Relaxed point defects in Na2CS3 (C2/c)

Each is one defect in a periodic cell, named by the atoms that it adds and removes. Nearby atoms may have rearranged, and its site needn't be the most stable one. Unless it was free, the lattice is the bulk crystal's, which may come from another functional.

One Na vacancy (C8Na15S24, charge +1, atomic moments summing to 1.3 μB), relaxed in r2SCAN:
47
Lattice="-2.5122 6.3299 8.1352 2.5122 6.3299 -8.1352 -7.4926 0 -8.1381" pbc="T T T"
S -5.287 5.364 -14.039
S -2.735 6.764 -11.308
Na -5.04 5.055 -11.168
C -1.884 5.783 -10.19
S -6.856 7.241 -10.183
C -6.827 8.964 -10.125
S -6.015 3.34 -9.124
S -0.844 6.518 -9.051
Na -3.458 8.194 -9.002
S -5.78 9.78 -9.04
Na -1.502 4.414 -7.322
S -4.102 5.991 -7.256
Na -6.414 7.615 -7.28
S -8.059 5.442 -6.123
C -3.147 6.868 -6.131
S -3.184 8.588 -6.097
S -2.798 2.16 -5.954
C -8.039 10.007 -6.025
S -7.224 2.818 -5.057
Na -4.767 4.348 -5.01
S -2.158 6.005 -5.031
Na -4.972 10.784 -5.033
Na 0.274 7.562 -4.939
S -7.223 8.977 -4.927
S -0.38 3.71 -3.241
Na -7.762 5.074 -3.196
Na -2.753 8.296 -3.192
S -5.383 6.682 -3.138
Na -2.6 1.858 -3.047
S -0.35 9.874 -3.016
C 0.497 2.681 -2.195
S -4.423 4.075 -2.101
C -4.402 5.794 -2.052
S -4.62 10.406 -2.104
Na -1.027 5.129 -0.871
S -3.412 6.631 -0.932
Na -6.098 8.192 -0.792
Na -0.631 11.63 -0.623
Na -4.115 4.41 0.817
S -1.73 2.937 0.923
S -1.522 9.321 0.881
S -6.557 6.062 0.973
C -0.677 3.718 2.001
C -5.53 6.784 2.108
Na -2.442 7.608 2.877
S -4.671 5.811 3.225
S -2.204 7.326 5.712

One Na vacancy (C8Na15S24, atomic moments summing to 0.7 μB), relaxed in r2SCAN:
47
Lattice="-2.5122 6.3299 8.1352 2.5122 6.3299 -8.1352 -7.4926 0 -8.1381" pbc="T T T"
S -5.332 5.403 -14.073
S -2.738 6.758 -11.295
Na -5.039 5.031 -11.199
C -1.876 5.785 -10.174
C -6.838 8.96 -10.131
S -5.979 3.346 -9.113
S -5.782 9.778 -9.052
S -0.835 6.529 -9.033
Na -3.447 8.199 -8.999
Na -1.495 4.412 -7.322
S -4.111 6.003 -7.25
Na -6.449 7.621 -7.275
S -8.04 5.443 -6.115
C -3.149 6.871 -6.123
S -3.191 8.591 -6.089
S -2.824 2.169 -5.994
C -8.053 10.034 -6.041
S -7.233 2.805 -5.031
Na -4.809 4.346 -5.017
S -2.155 6.011 -5.025
Na 0.297 7.55 -4.96
Na -4.999 10.829 -5.036
S -7.22 9.014 -4.939
S -0.383 3.694 -3.207
Na -7.763 5.062 -3.228
Na -2.76 8.297 -3.189
Na -2.577 1.824 -3.073
S -5.385 6.673 -3.129
S -0.366 9.872 -3.017
C 0.52 2.672 -2.171
S -4.416 4.056 -2.112
C -4.395 5.776 -2.056
S -4.597 10.405 -2.079
S 0.629 7.237 -2.049
S -3.394 6.611 -0.943
Na -1.003 5.097 -0.826
Na -6.095 8.192 -0.793
Na -0.657 11.637 -0.625
Na -4.104 4.421 0.815
S -1.745 2.933 0.941
S -6.569 6.061 0.941
S -1.54 9.333 0.87
C -0.677 3.715 2.019
C -5.542 6.788 2.078
Na -2.402 7.614 2.909
S -4.677 5.824 3.201
S -2.15 7.31 5.749
